Relaxed structures from a DFT study of interstitial Li in Ta2O5 (C2/c)

They can include metastable forms and reference structures, such as a clean host or a free molecule. Learned potentials proposed many of the starting structures, and made any amorphous part.

A periodic cell (LiO50Ta20, charge +1), relaxed in r2SCAN:
71
Lattice="6.4114 -7.3006 0.0282 -7.7548 -2.4335 5.341 -5.068 -7.3006 -5.3974" pbc="T T T"
Ta -0.783 -13.421 -4.117
Ta -3.626 -10.955 -3.976
O -5.404 -6.802 -4.048
Ta -3.6 -6.175 -3.95
O -1.792 -14.949 -3.377
O -1.778 -10.079 -3.388
O 2.095 -11.873 -2.859
O -4.289 -9.454 -2.863
O -0.772 -12.426 -2.565
O -7.182 -10.009 -2.58
O -0.769 -7.565 -2.564
O -3.289 -11.826 -2.028
O 3.133 -9.379 -1.979
O -3.283 -6.943 -2.016
Ta -7.848 -8.516 -1.467
Ta -1.434 -10.928 -1.437
O -6.081 -7.791 -1.377
Ta -1.425 -6.056 -1.44
Ta -4.26 -13.373 -1.308
O -6.089 -12.722 -1.285
Ta 2.125 -10.929 -1.253
O 0.343 -10.232 -1.337
Ta -4.305 -8.496 -1.286
O 0.339 -5.343 -1.334
Ta 2.108 -6.06 -1.234
O -2.488 -14.272 -0.699
O -8.863 -11.823 -0.735
O -2.459 -9.384 -0.711
O 3.962 -6.944 -0.673
O -2.454 -4.519 -0.706
O -4.969 -10 -0.181
O -4.964 -5.149 -0.19
O 1.447 -2.712 -0.156
O -5.005 -14.835 -0.096
O 1.448 -7.572 -0.136
O -7.837 -14.309 0.117
O -1.482 -11.905 0.124
O -7.842 -9.476 0.109
O -1.434 -7.03 0.129
O -1.435 -2.162 0.146
O -10.353 -10.099 0.626
O -4.005 -12.518 0.686
O -3.955 -7.651 0.658
O 2.466 -5.21 0.693
O -3.951 -2.789 0.661
Li -6.247 -13.497 0.846
Ta -8.503 -10.976 1.218
Ta -2.095 -8.529 1.226
Ta -8.543 -6.1 1.228
Ta -2.102 -3.675 1.245
O -6.718 -11.71 1.322
O -0.334 -9.264 1.323
O -6.766 -6.807 1.293
Ta -4.929 -10.899 1.422
Ta 1.438 -8.557 1.424
Ta -4.989 -6.114 1.375
O -0.331 -4.383 1.354
O -3.126 -10.075 1.984
O -9.547 -7.653 1.966
O -3.128 -5.218 1.976
O -5.667 -9.449 2.52
O 0.75 -7.057 2.547
O -5.64 -4.609 2.496
O -2.108 -7.576 2.803
O -8.53 -5.129 2.789
O -4.629 -6.962 3.342
O -4.622 -2.095 3.343
Ta -2.772 -10.932 3.948
Ta -2.814 -6.075 3.883
O -0.997 -10.229 4.029
Ta -5.634 -3.649 4.061

A periodic cell (LiO50Ta20, charge +1), relaxed in r2SCAN:
71
Lattice="6.4114 -7.3006 0.0282 -7.7548 -2.4335 5.341 -5.068 -7.3006 -5.3974" pbc="T T T"
Ta -0.8 -13.394 -4.122
Ta -3.635 -10.944 -3.986
O -5.441 -6.801 -4.042
Ta -3.665 -6.087 -3.974
O -1.817 -14.947 -3.389
O -1.849 -10.055 -3.379
O 2.069 -11.886 -2.837
O -4.376 -9.503 -2.767
O -0.837 -12.418 -2.558
O -7.201 -10.019 -2.585
O -0.798 -7.546 -2.564
O -3.355 -11.811 -2
O 3.091 -9.376 -1.992
O -3.31 -6.931 -2.038
Li -5.719 -10.78 -1.76
Ta -7.892 -8.476 -1.477
O -6.098 -12.615 -1.372
Ta -1.494 -10.925 -1.429
O 0.282 -10.213 -1.355
O -6.108 -7.797 -1.37
Ta -1.446 -6.048 -1.448
Ta -4.313 -13.396 -1.276
Ta 2.055 -10.916 -1.274
Ta -4.297 -8.417 -1.253
Ta 2.085 -6.049 -1.262
O 0.309 -5.322 -1.33
O -2.492 -14.246 -0.701
O -8.906 -11.818 -0.73
O -2.502 -9.37 -0.691
O 3.919 -6.931 -0.669
O -2.493 -4.509 -0.717
O -5.024 -14.877 -0.187
O -5.03 -10.008 -0.181
O 1.409 -7.554 -0.152
O -5.001 -5.125 -0.178
O 1.396 -2.669 -0.138
O -7.885 -14.322 0.106
O -1.486 -11.888 0.137
O -7.884 -9.471 0.077
O -1.488 -7.016 0.122
O -1.485 -2.14 0.127
O -10.397 -10.063 0.632
O -3.995 -12.509 0.672
O -3.997 -7.638 0.673
O 2.414 -5.193 0.694
O -3.997 -2.771 0.653
Ta -8.557 -10.955 1.21
Ta -8.557 -6.084 1.236
Ta -2.175 -3.666 1.184
O -6.781 -11.664 1.307
O -0.368 -9.235 1.333
Ta -2.135 -8.521 1.251
O -6.782 -6.795 1.315
Ta -5.003 -10.964 1.417
Ta 1.405 -8.522 1.41
Ta -5.014 -6.069 1.406
O -0.385 -4.323 1.394
O -3.169 -10.059 1.984
O -9.58 -7.633 1.954
O -3.165 -5.203 1.983
O -5.677 -9.451 2.517
O 0.739 -7.027 2.535
O -5.682 -4.582 2.52
O -2.128 -7.548 2.817
O -8.557 -5.114 2.795
O -4.65 -2.075 3.337
O -4.648 -6.938 3.351
Ta -2.813 -10.905 3.928
Ta -2.828 -6.066 3.933
O -1.041 -10.197 4.022
Ta -5.677 -3.597 4.078

A periodic cell (LiO50Ta20, charge +1), relaxed in r2SCAN:
71
Lattice="6.4114 -7.3006 0.0282 -7.7548 -2.4335 5.341 -5.068 -7.3006 -5.3974" pbc="T T T"
Ta -0.783 -13.456 -4.124
O -5.392 -6.798 -4.052
Ta -3.62 -10.981 -3.973
Ta -3.581 -6.181 -3.942
O -1.788 -14.971 -3.373
O -1.771 -10.098 -3.392
O -4.283 -9.478 -2.859
O 2.106 -11.901 -2.836
O -0.755 -12.433 -2.586
O -7.178 -10.026 -2.574
O -0.771 -7.581 -2.557
O -3.276 -11.848 -2.02
O 3.139 -9.402 -1.98
O -3.275 -6.964 -2.013
Ta -7.847 -8.529 -1.459
Ta -1.435 -10.954 -1.438
O -6.074 -7.812 -1.377
Ta -1.423 -6.075 -1.427
Ta -4.277 -13.387 -1.289
O -6.092 -12.723 -1.306
O 0.349 -10.253 -1.344
Ta -4.299 -8.518 -1.285
O 0.344 -5.364 -1.335
Ta 2.128 -10.943 -1.233
Ta 2.112 -6.082 -1.238
O -2.477 -14.288 -0.694
O -8.859 -11.841 -0.733
O -2.451 -9.408 -0.708
O 3.964 -6.971 -0.671
O -2.447 -4.538 -0.697
O -4.965 -10.02 -0.177
O -4.961 -5.167 -0.183
O 1.454 -2.733 -0.151
O -4.988 -14.847 -0.095
O 1.45 -7.592 -0.13
O -7.851 -14.344 0.097
O -1.455 -11.928 0.125
O -7.838 -9.49 0.115
O -1.429 -7.05 0.137
O -1.431 -2.181 0.149
O -10.35 -10.118 0.628
O -3.977 -12.526 0.684
O -3.949 -7.672 0.66
O 2.465 -5.234 0.694
O -3.948 -2.804 0.669
Li -6.465 -13.554 1.02
Ta -8.513 -10.985 1.222
Ta -2.095 -8.555 1.23
Ta -8.532 -6.12 1.224
O -6.723 -11.721 1.325
O -0.33 -9.284 1.329
O -6.759 -6.838 1.294
Ta -2.096 -3.688 1.251
Ta -4.929 -10.931 1.42
Ta 1.435 -8.569 1.433
Ta -4.986 -6.139 1.379
O -0.326 -4.402 1.356
O -3.123 -10.098 1.987
O -9.539 -7.669 1.97
O -3.127 -5.237 1.977
O -5.656 -9.475 2.523
O -5.639 -4.633 2.499
O 0.758 -7.073 2.561
O -2.105 -7.596 2.804
O -8.52 -5.151 2.79
O -4.628 -6.982 3.339
O -4.618 -2.116 3.35
Ta -2.767 -10.957 3.945
Ta -2.81 -6.088 3.875
O -0.994 -10.249 4.03
Ta -5.632 -3.67 4.062

A periodic cell (LiO120Ta48, charge +1), relaxed in r2SCAN:
169
Lattice="-12.8228 0 -0.0563 -3.7247 7.3006 -10.7666 -3.7247 -7.3006 -10.7666" pbc="T T T"
O -17.81 -0.359 -20.899
O -7.78 0.506 -20.179
O -10.572 -0.35 -19.54
O -13.081 0.263 -19.014
O -15.978 -0.268 -18.747
O -12.07 -2.091 -18.173
O -18.487 0.356 -18.197
Ta -10.228 -1.209 -17.585
Ta -16.625 1.238 -17.62
O -8.454 -0.495 -17.499
O -14.853 1.944 -17.536
Ta -6.684 -1.207 -17.402
Ta -13.076 1.233 -17.448
O -17.661 -2.084 -16.882
O -11.245 0.341 -16.86
O -17.655 2.779 -16.891
O -7.357 -2.71 -16.298
O -13.76 -0.27 -16.333
O -7.337 2.159 -16.303
O -16.636 0.27 -16.052
O -10.237 -2.168 -16.014
O -10.23 2.697 -16.034
O -12.752 -2.78 -15.487
O -6.331 -0.35 -15.463
O -12.737 2.08 -15.5
Ta -10.918 -3.67 -14.901
Ta -17.31 -1.229 -14.941
Ta -10.898 1.192 -14.913
O -15.533 2.92 -14.854
Ta -17.308 3.626 -14.933
O -9.141 -4.382 -14.812
O -15.54 -1.946 -14.83
Ta -13.765 -1.228 -14.763
O -9.122 0.489 -14.819
Ta -13.755 3.624 -14.771
Ta -7.371 -3.671 -14.727
Ta -7.348 1.197 -14.728
O -11.922 -0.35 -14.17
O -11.917 4.52 -14.183
O -5.511 -2.782 -14.144
O -5.503 2.083 -14.145
O -14.43 5.13 -13.658
O -14.451 -4.611 -13.631
O -8.019 -2.168 -13.608
O -14.426 0.274 -13.643
O -8.012 2.701 -13.614
O -17.318 -5.139 -13.37
O -17.315 -0.274 -13.367
O -17.312 4.597 -13.368
O -10.919 -2.703 -13.331
O -10.9 2.165 -13.348
O -7.01 -4.526 -12.776
O -13.431 -2.089 -12.804
O -7.001 0.346 -12.779
O -13.409 2.786 -12.817
O -6.998 5.214 -12.78
Ta -11.581 -6.079 -12.228
Ta -5.198 -3.634 -12.243
Ta -11.574 -1.191 -12.222
Ta -5.158 1.235 -12.198
O -16.206 1.944 -12.167
Ta -11.564 3.674 -12.238
Ta -5.157 6.102 -12.198
O -9.807 -5.364 -12.128
Ta -14.4 -3.635 -12.086
O -16.225 -2.979 -12.072
O -9.798 -0.493 -12.127
Ta -14.426 1.251 -12.081
O -9.79 4.378 -12.139
Ta -14.433 6.086 -12.088
Ta -8.032 -6.078 -12.038
Ta -8.018 -1.195 -12.041
Ta -8.014 3.669 -12.044
O -12.623 -4.528 -11.482
O -6.175 -2.086 -11.463
O -12.592 0.352 -11.49
O -6.174 2.778 -11.459
O -12.587 5.213 -11.493
O -15.102 -0.256 -10.96
O -15.098 4.594 -10.958
O -15.139 -5.096 -10.875
O -8.689 -2.702 -10.928
O -8.684 2.164 -10.927
O -8.687 7.023 -10.923
O -11.581 -7.038 -10.656
O -11.612 -2.167 -10.657
O -11.569 2.712 -10.663
O -5.149 -4.568 -10.616
O -5.153 0.265 -10.627
O -5.165 5.14 -10.628
O -7.668 -5.215 -10.098
O -14.139 -2.778 -10.098
O -7.668 -0.348 -10.093
O -14.084 2.092 -10.127
O -7.671 4.517 -10.095
Li -3.565 -3.752 -9.877
Ta -5.851 -6.121 -9.516
O -10.479 -4.366 -9.452
Ta -12.258 -3.666 -9.532
Ta -5.836 -1.222 -9.512
O -10.466 0.494 -9.452
Ta -12.233 1.218 -9.549
Ta -5.83 3.631 -9.512
Ta -12.233 6.05 -9.541
Ta -15.074 -6.17 -9.357
Ta -8.694 -3.667 -9.362
O -4.037 -1.956 -9.411
Ta -15.072 -1.161 -9.368
Ta -8.689 1.203 -9.357
O -4.055 2.927 -9.42
Ta -15.103 3.632 -9.386
O -10.463 5.343 -9.448
Ta -8.689 6.053 -9.354
O -13.269 -5.218 -8.797
O -6.842 -2.774 -8.784
O -13.262 -0.337 -8.803
O -6.85 2.088 -8.773
O -13.261 4.521 -8.803
O -2.971 -4.573 -8.242
O -9.358 -2.165 -8.25
O -2.969 0.295 -8.212
O -9.362 2.701 -8.238
O -2.946 5.143 -8.214
O -5.833 -5.131 -7.963
O -12.257 -2.698 -7.968
O -12.247 2.171 -7.974
O -5.83 -0.264 -7.945
O -5.835 4.597 -7.942
O -8.339 -4.521 -7.418
O -14.762 -2.077 -7.426
O -8.342 0.345 -7.411
O -14.76 2.784 -7.433
Ta -12.918 3.67 -6.851
Ta -6.503 -3.631 -6.831
Ta -12.916 -1.197 -6.842
O -11.138 -0.492 -6.764
Ta -6.512 1.24 -6.824
O -11.142 4.378 -6.76
O -4.719 -2.933 -6.738
Ta -9.362 -1.199 -6.68
O -4.735 1.95 -6.726
Ta -9.368 3.668 -6.669
Ta -2.942 -3.628 -6.632
Ta -2.961 1.255 -6.625
O -7.518 -2.087 -6.096
O -13.937 0.351 -6.117
O -7.529 2.781 -6.083
O -10.027 -2.708 -5.57
O -10.037 2.161 -5.552
O -3.621 -0.265 -5.527
O -12.916 -2.164 -5.279
O -6.511 0.269 -5.26
O -12.924 2.702 -5.284
O -2.604 -2.784 -4.7
O -9.018 -0.353 -4.73
O -2.614 2.091 -4.691
Ta -13.587 1.191 -4.175
O -5.398 -1.944 -4.057
Ta -7.172 -1.239 -4.148
O -11.814 0.483 -4.082
Ta -3.623 -1.236 -3.961
Ta -10.036 1.182 -3.995
O -1.783 -0.346 -3.379
O -8.211 2.086 -3.399
O -4.298 0.264 -2.842
O -7.184 -0.271 -2.576
O -9.697 0.34 -2.04
O -12.479 -0.494 -1.393
O -2.45 0.357 -0.694

A periodic cell (LiO50Ta20, charge +1), relaxed in HSE06:
71
Lattice="6.4114 -7.3006 0.0282 -7.7548 -2.4335 5.341 -5.068 -7.3006 -5.3974" pbc="T T T"
Ta -0.785 -13.417 -4.122
Ta -3.624 -10.95 -3.97
O -5.402 -6.768 -4.049
Ta -3.596 -6.171 -3.944
O -1.791 -14.94 -3.372
O -1.776 -10.072 -3.383
O 2.106 -11.878 -2.842
O -4.275 -9.462 -2.843
O -0.785 -12.419 -2.585
O -7.197 -10.001 -2.6
O -0.782 -7.558 -2.584
O -3.289 -11.836 -2.032
O 3.133 -9.388 -1.984
O -3.284 -6.951 -2.023
Ta -7.851 -8.522 -1.472
Ta -1.436 -10.934 -1.442
O -6.08 -7.826 -1.377
Ta -1.428 -6.063 -1.445
Ta -4.257 -13.377 -1.302
O -6.089 -12.751 -1.286
O 0.344 -10.265 -1.339
Ta -4.301 -8.503 -1.281
O 0.34 -5.378 -1.335
Ta 2.128 -10.933 -1.247
Ta 2.112 -6.066 -1.231
O -2.489 -14.277 -0.695
O -8.862 -11.831 -0.731
O -2.457 -9.393 -0.703
O 3.964 -6.951 -0.666
O -2.454 -4.526 -0.7
O -4.956 -9.994 -0.161
O -4.95 -5.141 -0.17
O -4.989 -14.828 -0.074
O 1.463 -7.565 -0.116
O 1.462 -2.707 -0.136
O -7.85 -14.312 0.099
O -1.494 -11.912 0.105
O -7.858 -9.483 0.089
O -1.45 -7.035 0.11
O -1.449 -2.168 0.126
O -10.355 -10.091 0.622
O -4.005 -12.51 0.681
O -3.957 -7.643 0.652
O 2.466 -5.204 0.686
O -3.953 -2.782 0.655
Li -6.251 -13.497 0.846
Ta -8.509 -10.971 1.213
Ta -2.099 -8.523 1.221
Ta -8.545 -6.095 1.222
Ta -2.105 -3.668 1.24
O -6.719 -11.677 1.321
O -0.334 -9.228 1.324
O -6.766 -6.776 1.293
Ta -4.925 -10.894 1.426
Ta 1.44 -8.551 1.428
Ta -4.988 -6.108 1.38
O -0.332 -4.349 1.353
O -3.129 -10.067 1.989
O -9.547 -7.646 1.972
O -3.127 -5.211 1.984
O -5.651 -9.459 2.539
O -5.626 -4.616 2.516
O 0.764 -7.061 2.567
O -2.122 -7.567 2.784
O -8.543 -5.123 2.769
O -4.626 -6.969 3.337
O -4.625 -2.103 3.338
Ta -2.774 -10.938 3.943
Ta -2.815 -6.08 3.877
O -0.997 -10.262 4.028
Ta -5.633 -3.653 4.068

A periodic cell (LiO50Ta20, net moment 1 μB), relaxed in HSE06:
71
Lattice="6.4114 -7.3006 0.0282 -7.7548 -2.4335 5.341 -5.068 -7.3006 -5.3974" pbc="T T T"
Ta -0.774 -13.404 -4.135
O -5.394 -6.767 -4.053
Ta -3.629 -10.97 -3.948
Ta -3.591 -6.173 -3.93
O -1.8 -14.941 -3.369
O -1.769 -10.063 -3.388
O 2.113 -11.88 -2.839
O -4.285 -9.464 -2.842
O -0.77 -12.418 -2.584
O -7.19 -9.998 -2.606
O -0.779 -7.554 -2.583
O -3.251 -11.824 -2.04
O 3.131 -9.391 -1.982
O -3.275 -6.951 -2.004
Ta -1.453 -10.942 -1.453
Ta -7.858 -8.515 -1.479
O 0.347 -10.264 -1.355
O -6.079 -7.83 -1.367
Ta -1.43 -6.059 -1.446
Ta -4.263 -13.392 -1.279
O -6.091 -12.746 -1.291
Ta -4.302 -8.498 -1.283
O 0.342 -5.38 -1.337
Ta 2.116 -10.93 -1.241
Ta 2.117 -6.061 -1.224
O -2.466 -14.273 -0.695
O -8.861 -11.823 -0.73
O -2.461 -9.387 -0.7
O 3.961 -6.959 -0.676
O -2.453 -4.532 -0.705
O -4.954 -9.993 -0.156
O -4.957 -5.144 -0.165
O -4.983 -14.825 -0.071
O 1.462 -7.57 -0.112
O 1.467 -2.702 -0.117
O -7.855 -14.311 0.097
O -1.491 -11.905 0.11
O -7.853 -9.484 0.086
O -1.447 -7.032 0.112
O -1.449 -2.174 0.124
O -10.349 -10.093 0.627
O -4.005 -12.505 0.68
O -3.959 -7.644 0.656
O 2.451 -5.206 0.69
O -3.953 -2.788 0.654
Li -6.27 -13.505 0.853
Ta -8.506 -10.968 1.21
Ta -2.096 -8.526 1.218
Ta -8.54 -6.09 1.217
Ta -2.11 -3.673 1.244
O -6.716 -11.686 1.317
O -0.334 -9.225 1.333
O -6.769 -6.786 1.302
O -0.337 -4.36 1.347
Ta -4.926 -10.893 1.431
Ta 1.449 -8.544 1.439
Ta -4.987 -6.115 1.389
O -3.128 -10.068 1.988
O -9.54 -7.638 1.966
O -3.149 -5.218 1.969
O -5.655 -9.464 2.543
O -5.634 -4.622 2.523
O 0.762 -7.068 2.575
O -2.131 -7.564 2.778
O -8.542 -5.12 2.768
O -4.647 -6.974 3.334
O -4.622 -2.114 3.347
Ta -2.778 -10.941 3.945
Ta -2.805 -6.058 3.866
O -1 -10.263 4.033
Ta -5.637 -3.665 4.082

A periodic cell (LiO50Ta20, charge +1), relaxed in DD-RSH-CAM:
71
Lattice="6.4114 -7.3006 0.0282 -7.7548 -2.4335 5.341 -5.068 -7.3006 -5.3974" pbc="T T T"
Ta -0.789 -13.412 -4.13
Ta -3.618 -10.946 -3.962
O -5.401 -6.735 -4.049
Ta -3.591 -6.164 -3.937
O -1.789 -14.931 -3.365
O -1.774 -10.064 -3.376
O 2.119 -11.882 -2.829
O -4.259 -9.471 -2.824
O -0.799 -12.411 -2.604
O -7.212 -9.992 -2.619
O -0.797 -7.55 -2.604
O -3.291 -11.846 -2.038
O 3.131 -9.397 -1.991
O -3.287 -6.959 -2.031
Ta -7.857 -8.528 -1.48
Ta -1.434 -6.069 -1.453
Ta -1.442 -10.94 -1.449
O -6.08 -7.861 -1.377
Ta -4.252 -13.382 -1.294
O -6.088 -12.782 -1.285
O 0.343 -10.299 -1.34
Ta -4.295 -8.509 -1.273
O 0.341 -5.412 -1.336
Ta 2.133 -10.939 -1.241
Ta 2.118 -6.071 -1.223
O -2.489 -14.285 -0.689
O -8.86 -11.841 -0.725
O -2.456 -9.402 -0.696
O 3.967 -6.959 -0.659
O -2.453 -4.535 -0.695
O -4.935 -5.132 -0.151
O -4.977 -14.817 -0.054
O -4.942 -9.985 -0.142
O 1.479 -7.556 -0.097
O 1.476 -2.698 -0.116
O -7.86 -14.318 0.085
O -1.509 -11.921 0.086
O -7.872 -9.493 0.07
O -1.465 -7.044 0.091
O -1.465 -2.177 0.107
O -10.358 -10.081 0.616
O -3.959 -7.634 0.644
O -3.955 -2.773 0.648
O -4.007 -12.502 0.675
O 2.467 -5.196 0.679
Li -6.251 -13.496 0.846
Ta -8.515 -10.966 1.204
Ta -2.105 -8.518 1.214
Ta -8.55 -6.09 1.215
Ta -2.111 -3.662 1.231
O -6.72 -11.653 1.318
O -0.334 -9.193 1.324
O -6.766 -6.742 1.294
Ta -4.921 -10.891 1.434
Ta 1.447 -8.545 1.436
Ta -4.982 -6.102 1.388
O -0.332 -4.314 1.351
O -3.129 -10.059 1.995
O -9.546 -7.637 1.979
O -3.124 -5.202 1.993
O -5.611 -4.625 2.537
O -5.635 -9.469 2.557
O 0.779 -7.069 2.586
O -2.137 -7.557 2.766
O -8.558 -5.114 2.75
O -4.625 -6.977 3.332
O -4.627 -2.112 3.331
Ta -2.78 -10.943 3.934
Ta -2.819 -6.086 3.872
O -0.997 -10.296 4.028
Ta -5.627 -3.659 4.078

A periodic cell (LiO50Ta20, net moment 1 μB), relaxed in DD-RSH-CAM:
71
Lattice="6.4114 -7.3006 0.0282 -7.7548 -2.4335 5.341 -5.068 -7.3006 -5.3974" pbc="T T T"
Ta -0.772 -13.394 -4.142
O -5.392 -6.732 -4.059
Ta -3.627 -10.965 -3.943
Ta -3.585 -6.165 -3.923
O -1.803 -14.931 -3.357
O -1.77 -10.052 -3.377
O 2.12 -11.878 -2.831
O -4.271 -9.48 -2.815
O -0.783 -12.407 -2.602
O -7.201 -9.988 -2.626
O -0.79 -7.545 -2.605
O -3.249 -11.834 -2.048
O 3.131 -9.399 -1.988
O -3.277 -6.957 -2.018
Ta -1.459 -10.949 -1.461
Ta -7.862 -8.524 -1.485
Ta -1.43 -6.063 -1.453
O 0.344 -10.295 -1.355
O -6.076 -7.862 -1.371
Ta -4.263 -13.401 -1.264
O -6.09 -12.779 -1.288
Ta -4.3 -8.504 -1.27
O 0.344 -5.411 -1.335
Ta 2.115 -10.933 -1.236
Ta 2.121 -6.067 -1.219
O -2.463 -14.286 -0.684
O -8.861 -11.834 -0.722
O -2.464 -9.398 -0.69
O 3.963 -6.965 -0.667
O -2.452 -4.542 -0.701
O -4.945 -9.98 -0.134
O 1.479 -7.557 -0.093
O -4.941 -5.133 -0.149
O 1.482 -2.692 -0.097
O -4.973 -14.809 -0.049
O -7.863 -14.318 0.09
O -1.498 -11.915 0.092
O -7.865 -9.5 0.068
O -1.463 -7.044 0.09
O -1.464 -2.183 0.103
O -10.349 -10.083 0.617
O -3.962 -7.632 0.647
O -3.951 -2.779 0.642
O -3.995 -12.489 0.675
O 2.45 -5.197 0.681
Li -6.287 -13.508 0.857
Ta -8.508 -10.967 1.202
Ta -2.099 -8.524 1.209
Ta -8.541 -6.085 1.211
Ta -2.118 -3.665 1.231
O -6.717 -11.675 1.308
O -0.336 -9.19 1.334
O -6.765 -6.751 1.3
O -0.339 -4.324 1.341
Ta -4.926 -10.893 1.437
Ta 1.455 -8.532 1.449
Ta -4.98 -6.107 1.394
O -3.13 -10.06 1.995
O -9.536 -7.629 1.978
O -3.149 -5.205 1.976
O -5.621 -4.633 2.545
O -5.643 -9.479 2.561
O 0.776 -7.081 2.595
O -2.147 -7.553 2.757
O -8.555 -5.111 2.751
O -4.644 -6.985 3.331
O -4.619 -2.125 3.339
Ta -2.783 -10.945 3.935
Ta -2.807 -6.067 3.861
O -1.001 -10.298 4.031
Ta -5.634 -3.67 4.091
